Relaxed structures from a DFT study of O at the asymmetric 52.2° grain boundary (3 -4 0)/(2 -11 10) (Σ75) in CsCl-type NiAl

They can include metastable forms and reference structures, such as a clean host or a free molecule. Learned potentials proposed many of the starting structures, and made any amorphous part.

A form of the boundary (Al155Ni155O4), relaxed in r2SCAN:
314
Lattice="8.5913 0 0.0036 -2.8638 14.3188 0.0123 1.5918 -4.561 30.4843" pbc="T T T"
Al 0 0 0
Al 2.848 0.001 0.005
Ni -1.425 12.304 0.185
Ni 1.429 12.325 0.185
Ni 4.301 12.302 0.179
Al 0.013 10.307 0.501
Al 2.85 10.308 0.501
Al 5.738 10.302 0.506
Ni -1.416 8.287 0.846
Ni 1.424 8.282 0.856
Ni 4.283 8.297 0.862
Al 0.002 6.298 1.153
Al 2.854 6.301 1.155
Al 5.717 6.306 1.163
Ni 1.435 4.292 1.452
Ni 4.292 4.296 1.485
Ni 7.144 4.307 1.464
Al 0 2.301 1.819
Al 2.866 2.299 1.828
Al 5.73 2.303 1.834
Ni 4.312 0.297 2.025
Ni 1.42 0.308 2.069
Ni 7.18 0.292 2.062
Al -0.001 12.619 2.222
Al 2.879 12.614 2.207
Al 5.747 12.602 2.203
Ni 4.287 10.584 2.445
Ni -1.4 10.577 2.469
Ni 1.426 10.616 2.475
Al 2.841 8.605 2.85
Al 5.725 8.595 2.821
Al 0.001 8.596 2.864
Ni 1.41 6.605 3.184
Ni 4.254 6.631 3.155
Ni 7.165 6.617 3.156
Al -0.012 4.594 3.412
Al 2.853 4.59 3.439
Al 5.706 4.599 3.454
Ni 1.426 2.585 3.907
Ni 4.267 2.615 3.924
Ni 7.213 2.624 3.883
Al 0.001 0.609 4.136
Al 2.875 0.599 4.052
Al 5.781 0.628 4.071
Ni 1.465 12.945 4.209
Ni 4.341 12.888 4.201
Ni -1.434 12.93 4.253
Al 2.858 10.898 4.42
Al 5.747 10.877 4.376
Al 0.043 10.907 4.456
Ni 4.299 8.894 4.836
Ni -1.473 8.885 4.85
Ni 1.419 8.907 4.889
Al 5.652 6.929 5.123
Al 2.798 6.908 5.221
Ni 1.419 4.861 5.297
Ni 7.142 4.934 5.327
Al 0.01 6.881 5.265
Ni 4.241 4.953 5.38
Al 5.75 2.873 5.84
Ni 4.333 0.818 6.023
Al 2.889 2.834 6.014
Al 0.012 3.049 6.039
Ni 1.477 0.863 6.132
Ni 4.337 11.115 6.237
Al 0.038 13.191 6.247
Al 2.968 13.227 6.189
Ni 7.283 0.981 6.272
Ni -1.431 11.153 6.258
Al 5.748 13.141 6.347
Ni 1.527 11.201 6.416
Al -0.06 9.169 6.839
Al 2.876 9.247 6.818
Ni 6.993 7.304 7.035
Al 5.625 9.236 7.117
Al 5.783 5.244 7.234
Ni 4.126 7.097 7.251
Al 2.355 5.118 7.422
Ni -0.11 5.34 7.384
Ni 1.412 7.453 7.379
O 3.165 3.49 7.712
Ni 6.937 3.038 7.954
Al 5.693 0.834 8.233
Al -0.154 11.289 8.207
Ni 1.488 13.033 8.185
Ni 1.594 -0.857 8.267
Ni 3.245 0.955 8.345
Al 0.565 1.44 8.316
Ni 5.871 11.413 8.274
Al 3.498 11.764 8.287
Ni 7.693 -0.433 8.49
Al 4.589 3.196 8.806
Al 0.096 4.127 9.319
Al -0.792 7.027 9.253
Ni 6.288 5.038 9.412
Al 3.934 5.848 9.396
Ni 1.469 6.197 9.438
Ni 5.427 7.712 9.385
Al 2.841 8.327 9.425
O 1.174 2.7 9.497
Ni 0.445 9.145 9.58
Al 6.617 9.73 9.783
Ni 4.188 10.313 10.007
Al 1.734 11.131 10.078
Ni 5.89 -1.112 10.28
Al 3.477 -0.513 10.279
Ni -0.793 11.79 10.312
Al 5.437 12.431 10.3
Ni 1.127 0.003 10.536
Al 7.371 0.795 10.568
Ni 4.891 1.501 10.562
Al 2.513 2.164 10.627
Al 6.547 3.366 10.988
Ni 4.179 4.092 11.087
Al 1.863 4.836 11.299
Ni -0.54 5.465 11.26
Al 5.66 6.139 11.405
Ni 3.249 6.807 11.465
Al 0.893 7.479 11.469
Ni 7.131 8.072 11.508
Al 4.726 8.722 11.673
Ni 2.351 9.423 11.706
Al -0.108 10.106 11.877
Ni 6.027 10.786 12.036
Al 3.613 11.511 12.1
Ni 1.191 12.222 12.178
Al 1.669 -1.469 12.387
Ni 7.854 -0.782 12.418
Al 5.471 -0.13 12.466
Ni 3.081 0.548 12.505
Al 0.737 1.195 12.642
Ni 6.975 1.818 12.777
Al 4.604 2.475 12.861
Ni 2.263 3.143 12.953
Al -0.125 3.811 13.016
Ni 6.074 4.461 13.144
Al 3.696 5.175 13.281
Ni 1.257 5.86 13.392
Al 7.498 6.51 13.439
Ni 5.106 7.173 13.543
Al 2.728 7.857 13.614
Ni 0.345 8.51 13.656
Al 6.557 9.154 13.774
Ni 4.165 9.858 13.858
Al 1.766 10.529 13.952
Ni -0.634 11.173 14.071
Al 5.552 11.875 14.212
Ni 6.018 -1.761 14.298
Al 3.634 -1.105 14.4
Ni 1.247 -0.419 14.529
Al 7.46 0.23 14.62
Ni 5.09 0.874 14.695
Al 2.707 1.534 14.774
Ni 0.35 2.227 14.855
Al 6.536 2.869 14.96
Ni 4.129 3.53 15.04
Al 1.757 4.235 15.151
Ni -0.63 4.893 15.244
Al 5.575 5.552 15.337
Ni 3.203 6.257 15.448
Al 0.796 6.918 15.528
Ni 6.982 7.559 15.633
Al 4.625 8.252 15.714
Ni 2.242 8.913 15.792
Al -0.127 9.557 15.868
Ni 6.086 10.206 15.959
Al 3.698 10.892 16.088
Ni 1.315 11.547 16.19
Al 1.78 -2.089 16.276
Ni 7.966 -1.386 16.417
Al 5.567 -0.742 16.536
Ni 3.167 -0.071 16.63
Al 0.775 0.633 16.714
Ni 6.987 1.276 16.832
Al 4.604 1.93 16.874
Ni 2.226 2.614 16.945
Al -0.165 3.276 17.049
Ni 6.075 3.927 17.096
Al 3.636 4.611 17.207
Ni 1.258 5.325 17.344
Al 7.457 5.976 17.472
Ni 5.069 6.644 17.534
Al 2.728 7.312 17.626
Ni 0.357 7.969 17.711
Al 6.595 8.591 17.846
Ni 4.251 9.239 17.983
Al 1.862 9.917 18.022
Ni -0.522 10.569 18.07
Al 5.663 11.255 18.101
Ni 6.141 -2.435 18.31
Al 3.72 -1.724 18.387
Ni 1.305 -0.999 18.452
Al 7.441 -0.32 18.611
Ni 4.981 0.364 18.781
Al 2.606 1.065 18.815
Ni 0.201 1.714 18.98
Al 6.439 2.307 19.019
Ni 4.084 2.979 19.023
Al 1.672 3.648 19.083
Ni 7.872 4.322 19.227
Al 5.47 4.95 19.189
Ni 3.153 5.695 19.401
Al 0.785 6.42 19.5
Al 4.82 7.622 19.861
Ni 2.441 8.285 19.926
Al -0.038 8.991 19.92
Ni 6.206 9.783 19.952
Al 1.895 -2.644 20.188
Ni 8.125 -2.004 20.176
Al 3.856 10.299 20.209
Ni 1.442 10.898 20.208
Al 5.599 -1.344 20.41
Ni 3.144 -0.526 20.481
Al 0.715 0.056 20.705
Ni 6.887 0.642 20.908
O 6.158 7.086 20.99
Al 4.492 1.459 21.063
Ni 1.905 2.075 21.103
Ni 5.863 3.59 21.05
Al 3.399 3.938 21.091
Ni 1.045 4.748 21.076
Al 8.124 2.76 21.235
Al 7.236 5.659 21.169
Al 2.743 6.591 21.681
Ni -0.361 10.22 21.997
Ni 4.087 8.832 22.143
Al 3.835 -1.977 22.201
Ni 1.461 -1.627 22.213
Al 6.767 8.346 22.172
Ni 5.739 10.643 22.221
Ni 5.844 -3.246 22.303
Al 7.486 -1.502 22.281
Al 1.639 8.952 22.255
Ni 0.395 6.748 22.534
O 4.167 6.297 22.776
Ni 5.92 2.333 23.108
Ni 7.443 4.446 23.104
Al 4.977 4.669 23.066
Ni 3.207 2.689 23.237
Al 1.55 4.542 23.254
Al 1.707 0.551 23.371
Ni 0.339 2.483 23.453
Al 7.393 0.617 23.649
Al 4.456 0.54 23.67
Al 1.585 -3.354 24.141
Ni 5.805 -1.415 24.072
Al 7.294 -3.405 24.241
Ni 8.763 -1.366 24.23
Ni 0.049 8.805 24.216
Al 4.364 -3.441 24.299
Ni 2.995 -1.328 24.251
Al 7.32 6.737 24.448
Ni 5.856 8.924 24.356
Al 4.443 6.952 24.474
Ni 3 8.968 24.465
Al 1.583 6.913 24.647
Ni 3.091 4.833 25.108
Al 7.322 2.905 25.222
Ni 0.191 4.853 25.161
Ni 5.913 4.926 25.191
Al 4.534 2.879 25.267
Al 1.681 2.858 25.365
Ni 5.913 0.88 25.598
Ni 8.806 0.901 25.638
Ni 3.033 0.893 25.651
Al 7.289 -1.12 26.032
Al 1.585 -1.09 26.112
Al 4.474 -1.111 26.068
Ni 8.766 -3.144 26.235
Ni 5.867 -3.158 26.279
Ni 2.991 -3.101 26.287
Al 1.551 9.159 26.417
Al 4.458 9.187 26.436
Al 7.332 9.177 26.352
Ni 0.119 7.163 26.605
Ni 3.065 7.171 26.564
Ni 5.906 7.202 26.58
Al 1.626 5.188 27.034
Al 4.479 5.197 27.049
Al 7.344 5.193 27.076
Ni 0.168 3.17 27.332
Ni 3.079 3.156 27.333
Ni 5.922 3.181 27.303
Al 4.491 1.182 27.638
Al 7.332 1.191 27.624
Al 1.607 1.191 27.667
Ni 3.046 -0.797 28.042
Ni 5.906 -0.829 28.012
Ni 8.732 -0.791 28.019
Al 1.586 -2.816 28.285
Al 4.454 -2.827 28.28
Al 7.333 -2.832 28.266
Ni 0.153 9.494 28.426
Ni 5.912 9.479 28.419
Ni 3.021 9.49 28.463
Al 1.602 7.483 28.654
Al 4.466 7.488 28.66
Al 7.332 7.485 28.669
Ni 0.188 5.48 29.024
Ni 3.04 5.491 29.002
Ni 5.897 5.495 29.036
Al 1.615 3.48 29.325
Al 4.478 3.486 29.333
Al 7.331 3.489 29.335
Ni 3.05 1.489 29.626
Ni 5.909 1.504 29.631
Ni 8.748 1.5 29.642
Al 1.594 -0.516 29.982
Al 4.482 -0.521 29.987
Al 7.319 -0.521 29.987
Ni 3.032 -2.515 30.309
Ni 5.903 -2.538 30.303
Ni 8.757 -2.518 30.302
Al 7.348 -4.533 30.47

The guest in the perfect crystal (Al72Ni72O), relaxed in r2SCAN:
145
Lattice="12.8071 0 0 6.4036 11.455 0 2.5614 -5.7275 11.5264" pbc="T T T"
Ni 6.379 0.009 0.004
Al 1.914 1.444 0.641
Al 8.288 1.465 0.615
Al 8.313 4.304 0.632
Al 14.717 4.3 0.629
Al 14.691 7.135 0.611
Al 8.318 7.163 0.642
Al 8.333 10.032 0.629
Al 14.715 10.028 0.615
Ni 10.175 0.098 1.145
Ni 16.577 8.506 1.15
Ni 3.834 0.009 1.286
Ni 3.832 2.886 1.274
Ni 10.229 2.88 1.255
Ni 10.237 5.719 1.273
Ni 16.631 5.724 1.257
Ni 10.237 8.594 1.282
Al 18.668 10.033 1.776
Al 5.745 1.457 1.919
Al 12.161 1.464 1.904
Al 5.754 4.31 1.921
Al 12.159 4.293 1.917
Al 5.757 7.141 1.907
Al 12.15 7.146 1.916
Al 12.166 10.028 1.918
Ni 7.672 0.044 2.536
Ni 14.076 8.557 2.533
Ni 1.294 0.004 2.57
Ni 7.672 2.881 2.556
Ni 14.097 2.882 2.552
Ni 7.695 5.723 2.553
Ni 14.075 5.72 2.556
Ni 7.696 8.603 2.57
Al 3.214 -1.425 3.202
Al 9.426 -1.427 3.187
O 11.191 -1.424 3.178
Al 3.213 1.453 3.202
Al 9.594 1.463 3.188
Al 9.608 4.294 3.2
Al 16.01 4.31 3.203
Al 15.996 7.14 3.19
Al 9.617 7.151 3.199
Ni 5.132 0.012 3.837
Ni 5.125 2.9 3.847
Ni 11.531 5.702 3.844
Ni 11.535 8.59 3.834
Ni 11.537 2.871 3.857
Ni 17.938 5.733 3.859
Ni 11.596 0.281 3.973
Ni 17.998 8.325 3.974
Al 7.03 -1.428 4.482
Al 13.5 -1.423 4.506
Al 7.047 1.446 4.479
Al 13.512 1.484 4.507
Al 7.053 4.302 4.486
Al 13.458 4.302 4.489
Al 7.107 7.122 4.505
Al 13.451 7.156 4.48
Ni 2.599 0.018 5.128
Ni 8.967 0.001 5.13
Ni 8.961 2.878 5.128
Ni 15.394 2.886 5.136
Ni 8.991 5.719 5.131
Ni 15.364 5.727 5.131
Ni 9.004 8.588 5.125
Ni 15.372 8.597 5.133
Al 4.497 -1.426 5.757
Al 10.88 -1.426 5.81
Al 4.499 1.449 5.763
Al 10.873 1.483 5.825
Al 10.897 4.301 5.777
Al 17.298 4.303 5.781
Al 17.277 7.121 5.827
Al 10.905 7.154 5.76
Ni 6.414 -2.864 6.397
Ni 12.809 -2.849 6.394
Ni 6.415 0.007 6.395
Ni 12.806 0.005 6.396
Ni 6.416 2.872 6.409
Ni 12.825 2.893 6.433
Ni 6.425 5.712 6.429
Ni 12.817 5.729 6.412
Al 8.324 -1.431 7.041
Al 14.741 -1.421 7.034
Al 8.325 1.442 7.045
Al 14.737 1.442 7.047
Al 8.333 7.165 7.04
Al 8.335 4.3 7.05
Al 14.739 4.304 7.059
Al 14.728 7.157 7.051
Ni 3.85 -2.861 7.668
Ni 10.235 -2.865 7.714
Ni 3.852 0.007 7.675
Ni 10.233 0.014 7.706
Ni 10.244 2.886 7.711
Ni 16.659 2.868 7.704
Ni 10.248 5.733 7.69
Ni 16.655 5.723 7.726
Al 5.761 -1.432 8.312
Al 12.16 -1.42 8.319
Al 5.766 1.43 8.313
Al 12.166 1.442 8.328
Al 12.165 4.309 8.34
Al 18.574 4.296 8.327
Al 12.167 7.165 8.323
Al 18.573 7.17 8.318
Ni 14.075 -2.845 8.927
Ni 7.681 -0.003 8.948
Ni 14.071 0.006 8.941
Ni 7.677 -2.861 8.962
Ni 7.684 2.871 8.961
Ni 14.083 2.868 8.972
Ni 14.084 5.734 8.974
Ni 20.491 5.735 8.96
Al 3.196 -4.273 9.589
Al 9.587 -4.288 9.615
Al 9.593 -1.425 9.603
Al 15.999 -1.427 9.586
Al 9.599 1.434 9.604
Al 15.992 1.425 9.599
Al 9.597 4.309 9.62
Al 15.993 4.296 9.617
Ni 5.115 -2.855 10.238
Ni 11.511 -2.845 10.228
Ni 5.111 -0.009 10.224
Ni 11.515 0.005 10.242
Ni 11.513 2.864 10.248
Ni 17.912 2.854 10.214
Ni 11.512 5.747 10.247
Ni 17.913 5.742 10.217
Al 13.439 -4.257 10.843
Al 7.034 1.409 10.849
Al 7.03 -4.286 10.887
Al 7.033 -1.428 10.873
Al 13.438 -1.423 10.867
Al 13.435 1.432 10.882
Al 13.433 4.302 10.888
Al 19.83 4.302 10.873
Ni 15.345 -5.676 11.507
Ni 8.943 -2.842 11.522
Ni 15.364 -2.844 11.514
Ni 8.959 -0.005 11.518
Ni 15.348 -0.013 11.518
Ni 8.941 2.832 11.513
Ni 15.346 2.862 11.525
